Relaxed structures from a DFT study of monolayer BN on a polar monolayer of α-In2Se3-type Ga2Se3; √7×√7 on √3×√3 cells, rotated by 11°, the polar layer strained to fit

They can include metastable forms, forms that only their symmetry keeps from distorting, and reference structures, such as a clean host or a free molecule. Many lattices were held, and may come from another functional.

A free-standing sheet (2 Ga and 3 Se atoms), relaxed in r2SCAN+rVV10 with the lattice free:
5
Lattice="3.2704 -1.8882 0 3.2704 1.8882 0 0 0 21" pbc="T T F"
Se 0 0 7.355
Ga 2.18 0 8.487
Se 2.18 0 10.81
Ga 4.361 0 12.411
Se 0 0 13.644

A free-standing sheet (2 Ga and 3 Se atoms), relaxed in r2SCAN+rVV10:
5
Lattice="3.3044 -1.9078 0 3.3044 1.9078 0 0 0 21" pbc="T T F"
Se 0 0 7.374
Ga 2.203 0 8.489
Se 2.203 0 10.813
Ga 4.406 0 12.407
Se 0 0 13.627

A free-standing sheet (2 Ga and 3 Se atoms), relaxed in rev-vdW-DF2 with the lattice free:
5
Lattice="3.2977 -1.9039 0 3.2977 1.9039 0 0 0 21" pbc="T T F"
Se 0 0 7.315
Ga 2.198 0 8.47
Se 2.198 0 10.823
Ga 4.397 0 12.424
Se 0 0 13.678

A free-standing sheet (2 Ga and 3 Se atoms), relaxed in rev-vdW-DF2:
5
Lattice="3.3187 -1.9161 0 3.3187 1.9161 0 0 0 21" pbc="T T F"
Se 0 0 7.33
Ga 2.212 0 8.474
Se 2.212 0 10.828
Ga 4.425 0 12.424
Se 0 0 13.67

A free-standing sheet (7 B, 6 Ga, 7 N and 9 Se atoms), loosely relaxed in rev-vdW-DF2:
29
Lattice="5.7482 -3.3187 0 5.7482 3.3187 0 0 0 24" pbc="T T F"
Se 3.833 -2.213 7.103
Se 1.915 1.106 7.103
Se 5.748 1.107 7.103
Ga 0 0 8.248
Ga 3.832 0 8.246
Ga 7.664 0 8.247
Se 0 0 10.603
Se 3.832 0 10.6
Se 7.664 0 10.601
Ga 1.916 -1.106 12.196
Ga 5.748 -1.107 12.196
Ga 3.833 2.212 12.196
Se 3.829 -2.211 13.446
Se 1.919 1.108 13.446
Se 5.748 1.103 13.446
N 6.843 -2.371 16.912
B 4.106 -1.423 16.892
N 2.737 -0.948 16.887
B 6.569 -0.949 16.891
N 5.201 -0.474 16.887
B 9.033 -0.474 16.891
B 0 0 16.916
N 7.664 0 16.878
B 2.463 0.474 16.892
N 10.128 0.474 16.912
B 4.927 0.948 16.892
N 3.558 1.422 16.887
B 7.39 1.423 16.891
N 6.022 1.897 16.912

A free-standing sheet (7 B, 6 Ga, 7 N and 9 Se atoms), loosely relaxed in rev-vdW-DF2:
29
Lattice="5.7482 -3.3187 0 5.7482 3.3187 0 0 0 24" pbc="T T F"
Se 1.915 -1.106 7.103
Se 5.748 -1.107 7.103
Se 3.832 2.213 7.103
Ga 3.832 -2.212 8.246
Ga 1.917 1.106 8.246
Ga 5.748 1.106 8.246
Se 3.831 -2.212 10.601
Se 1.917 1.106 10.601
Se 5.748 1.105 10.601
Ga 0 0 12.193
Ga 3.832 0 12.198
Ga 7.664 0 12.196
Se 5.749 -1.109 13.446
Se 9.582 -1.104 13.446
Se 7.661 2.213 13.446
N 6.843 -2.371 16.886
B 4.106 -1.422 16.905
N 2.738 -0.948 16.913
B 6.569 -0.948 16.89
N 5.2 -0.474 16.913
B 9.033 -0.474 16.89
B 0 0 16.883
N 7.664 0 16.881
B 2.464 0.474 16.905
N 10.128 0.474 16.886
B 4.927 0.948 16.905
N 3.558 1.422 16.913
B 7.391 1.423 16.89
N 6.022 1.896 16.886

A free-standing sheet (7 B, 6 Ga, 7 N and 9 Se atoms), relaxed in r2SCAN+rVV10:
29
Lattice="5.7234 -3.3044 0 5.7234 3.3044 0 0 0 24" pbc="T T F"
Se 0 0 7.139
Se 3.816 0 7.138
Se 7.631 0 7.139
Ga 1.908 -1.101 8.253
Ga 5.723 -1.101 8.253
Ga 3.816 2.202 8.253
Se 1.908 -1.102 10.579
Se 5.723 -1.101 10.579
Se 3.815 2.203 10.579
Ga 3.816 -2.201 12.171
Ga 1.909 1.1 12.171
Ga 5.721 1.101 12.171
Se 0 0 13.391
Se 3.816 0 13.394
Se 7.631 0 13.391
B 4.088 -1.416 16.85
B 0 0 16.847
B 2.453 0.472 16.85
B 4.906 0.944 16.85
N 6.814 -2.36 16.853
N 2.725 -0.944 16.852
B 6.542 -0.944 16.867
N 5.179 -0.472 16.852
B 8.993 -0.472 16.867
N 7.631 0 16.898
N 10.084 0.472 16.853
N 3.543 1.417 16.852
B 7.359 1.415 16.867
N 5.996 1.888 16.853

A free-standing sheet (7 B, 6 Ga, 7 N and 9 Se atoms), loosely relaxed in rev-vdW-DF2:
29
Lattice="5.7482 -3.3187 0 5.7482 3.3187 0 0 0 24" pbc="T T F"
Se 1.916 -1.106 7.092
Se 5.749 -1.107 7.092
Se 3.832 2.213 7.092
Ga 0 0 8.339
Ga 3.832 0 8.338
Ga 7.664 0 8.339
Se 3.832 -2.211 9.935
Se 1.917 1.106 9.935
Se 5.747 1.105 9.935
Ga 3.832 -2.212 12.289
Ga 1.917 1.106 12.289
Ga 5.748 1.106 12.289
Se 5.75 -1.108 13.435
Se 9.581 -1.104 13.435
Se 7.662 2.212 13.435
N 6.843 -2.371 16.896
B 4.106 -1.422 16.917
N 2.738 -0.948 16.924
B 6.569 -0.948 16.901
N 5.2 -0.474 16.924
B 9.033 -0.475 16.901
B 0 0 16.894
N 7.664 0 16.892
B 2.464 0.474 16.917
N 10.128 0.474 16.896
B 4.927 0.948 16.917
N 3.558 1.422 16.924
B 7.391 1.423 16.901
N 6.022 1.896 16.896

A free-standing sheet (7 B, 6 Ga, 7 N and 9 Se atoms), loosely relaxed in rev-vdW-DF2:
29
Lattice="5.7482 -3.3187 0 5.7482 3.3187 0 0 0 24" pbc="T T F"
Se 3.832 -2.213 7.092
Se 1.916 1.106 7.092
Se 5.748 1.107 7.092
Ga 1.916 -1.106 8.339
Ga 5.748 -1.106 8.339
Ga 3.832 2.213 8.339
Se 0 0 9.938
Se 3.832 0 9.932
Se 7.664 0 9.934
Ga 0 0 12.293
Ga 3.832 0 12.285
Ga 7.664 0 12.288
Se 3.83 -2.209 13.435
Se 1.92 1.107 13.435
Se 5.747 1.103 13.435
N 6.843 -2.371 16.924
B 4.106 -1.423 16.904
N 2.737 -0.948 16.898
B 6.569 -0.949 16.903
N 5.201 -0.474 16.898
B 9.033 -0.474 16.903
B 0 0 16.929
N 7.664 0 16.889
B 2.463 0.474 16.904
N 10.128 0.474 16.924
B 4.927 0.948 16.904
N 3.558 1.422 16.898
B 7.39 1.423 16.903
N 6.022 1.897 16.924

A free-standing sheet (7 B, 6 Ga, 7 N and 9 Se atoms), relaxed in r2SCAN+rVV10:
29
Lattice="5.7234 -3.3044 0 5.7234 3.3044 0 0 0 24" pbc="T T F"
Se 0 0 7.127
Se 3.816 0 7.127
Se 7.631 0 7.128
Ga 3.816 -2.202 8.348
Ga 1.908 1.101 8.348
Ga 5.723 1.102 8.348
Se 1.908 -1.101 9.94
Se 5.723 -1.102 9.94
Se 3.816 2.203 9.94
Ga 1.908 -1.1 12.265
Ga 5.721 -1.102 12.265
Ga 3.817 2.201 12.265
Se 0 0 13.381
Se 3.816 0 13.382
Se 7.631 0 13.377
N 6.814 -2.36 16.866
B 4.088 -1.416 16.862
N 2.725 -0.944 16.864
B 6.542 -0.944 16.88
N 5.179 -0.472 16.864
B 8.993 -0.471 16.88
B 0 0 16.86
N 7.631 0 16.911
B 2.453 0.472 16.862
N 10.084 0.472 16.866
B 4.906 0.944 16.862
N 3.543 1.417 16.864
B 7.358 1.415 16.88
N 5.996 1.888 16.866

A free-standing sheet (7 B, 6 Ga, 7 N and 9 Se atoms), relaxed in rev-vdW-DF2:
29
Lattice="5.7482 -3.3187 0 5.7482 3.3187 0 0 0 24" pbc="T T F"
Se 0 0 7.107
Se 3.832 0 7.106
Se 7.664 0 7.108
Ga 1.916 -1.106 8.251
Ga 5.747 -1.106 8.251
Ga 3.833 2.212 8.251
Se 1.916 -1.107 10.606
Se 5.748 -1.106 10.606
Se 3.832 2.213 10.606
Ga 3.833 -2.211 12.201
Ga 1.917 1.105 12.201
Ga 5.746 1.106 12.201
Se 0 0 13.449
Se 7.664 0 13.447
Se 3.832 0 13.453
N 6.843 -2.37 16.884
B 4.106 -1.422 16.88
N 2.737 -0.948 16.882
B 6.57 -0.948 16.896
N 5.201 -0.474 16.882
B 9.032 -0.474 16.896
B 0 0 16.878
N 7.664 0 16.922
B 2.464 0.474 16.88
N 10.127 0.474 16.884
B 4.927 0.948 16.88
N 3.558 1.423 16.882
B 7.39 1.422 16.896
N 6.022 1.896 16.884

A free-standing sheet (7 B, 6 Ga, 7 N and 9 Se atoms), relaxed in rev-vdW-DF2:
29
Lattice="5.7482 -3.3187 0 5.7482 3.3187 0 0 0 24" pbc="T T F"
Se 0 0 7.092
Se 3.832 0 7.091
Se 7.664 0 7.093
Ga 3.833 -2.212 8.339
Ga 1.916 1.106 8.339
Ga 5.748 1.106 8.339
Se 1.916 -1.105 9.935
Se 5.747 -1.107 9.935
Se 3.833 2.212 9.935
Ga 1.917 -1.104 12.289
Ga 5.746 -1.107 12.289
Ga 3.833 2.211 12.289
Se 0 0 13.435
Se 3.832 0 13.436
Se 7.664 0 13.431
N 6.843 -2.37 16.9
B 4.106 -1.422 16.896
N 2.737 -0.948 16.898
B 6.57 -0.948 16.914
N 5.201 -0.474 16.898
B 9.032 -0.474 16.914
B 0 0 16.894
N 7.664 0 16.941
B 2.464 0.474 16.896
N 10.127 0.474 16.9
B 4.927 0.948 16.896
N 3.558 1.423 16.898
B 7.39 1.422 16.914
N 6.022 1.896 16.9

A free-standing sheet (2 Ga and 3 Se atoms), relaxed in optB86b-vdW with the lattice free:
5
Lattice="3.2911 -1.9001 0 3.2911 1.9001 0 0 0 21" pbc="T T F"
Se 0 0 7.316
Ga 2.194 0 8.472
Se 2.194 0 10.823
Ga 4.388 0 12.422
Se 0 0 13.677

A free-standing sheet (2 Ga and 3 Se atoms), relaxed in optB86b-vdW:
5
Lattice="3.3207 -1.9172 0 3.3207 1.9172 0 0 0 21" pbc="T T F"
Se 0 0 7.336
Ga 2.214 0 8.477
Se 2.214 0 10.829
Ga 4.428 0 12.421
Se 0 0 13.665

A free-standing sheet (7 B, 6 Ga, 7 N and 9 Se atoms), relaxed in optB86b-vdW:
29
Lattice="5.7516 -3.3207 0 5.7516 3.3207 0 0 0 24" pbc="T T F"
Se 0 0 7.117
Se 3.834 0 7.116
Se 7.669 0 7.118
Ga 1.918 -1.106 8.258
Ga 5.751 -1.107 8.258
Ga 3.835 2.213 8.258
Se 1.917 -1.107 10.61
Se 5.752 -1.107 10.61
Se 3.834 2.214 10.61
Ga 3.835 -2.212 12.202
Ga 1.918 1.105 12.202
Ga 5.75 1.107 12.202
Se 0 0 13.448
Se 7.669 0 13.446
Se 3.834 0 13.451
N 6.847 -2.372 16.873
B 4.108 -1.423 16.87
N 2.739 -0.949 16.872
B 6.574 -0.949 16.888
N 5.204 -0.475 16.872
B 9.038 -0.474 16.888
B 0 0 16.867
N 7.669 0 16.916
B 2.465 0.474 16.87
N 10.133 0.475 16.873
B 4.93 0.949 16.87
N 3.56 1.424 16.872
B 7.395 1.423 16.888
N 6.026 1.897 16.873

A free-standing sheet (7 B, 6 Ga, 7 N and 9 Se atoms), relaxed in optB86b-vdW:
29
Lattice="5.7516 -3.3207 0 5.7516 3.3207 0 0 0 24" pbc="T T F"
Se 0 0 7.102
Se 3.834 0 7.102
Se 7.669 0 7.104
Ga 3.835 -2.213 8.347
Ga 1.917 1.106 8.347
Ga 5.751 1.107 8.347
Se 1.917 -1.106 9.939
Se 5.751 -1.107 9.939
Se 3.835 2.213 9.939
Ga 1.918 -1.105 12.291
Ga 5.75 -1.107 12.291
Ga 3.836 2.212 12.291
Se 0 0 13.435
Se 3.834 0 13.436
Se 7.669 0 13.43
N 6.847 -2.372 16.888
B 4.108 -1.423 16.885
N 2.739 -0.949 16.886
B 6.574 -0.948 16.903
N 5.204 -0.475 16.886
B 9.038 -0.474 16.903
B 0 0 16.882
N 7.669 0 16.933
B 2.465 0.474 16.885
N 10.133 0.475 16.888
B 4.93 0.949 16.885
N 3.56 1.424 16.886
B 7.395 1.422 16.903
N 6.026 1.897 16.888
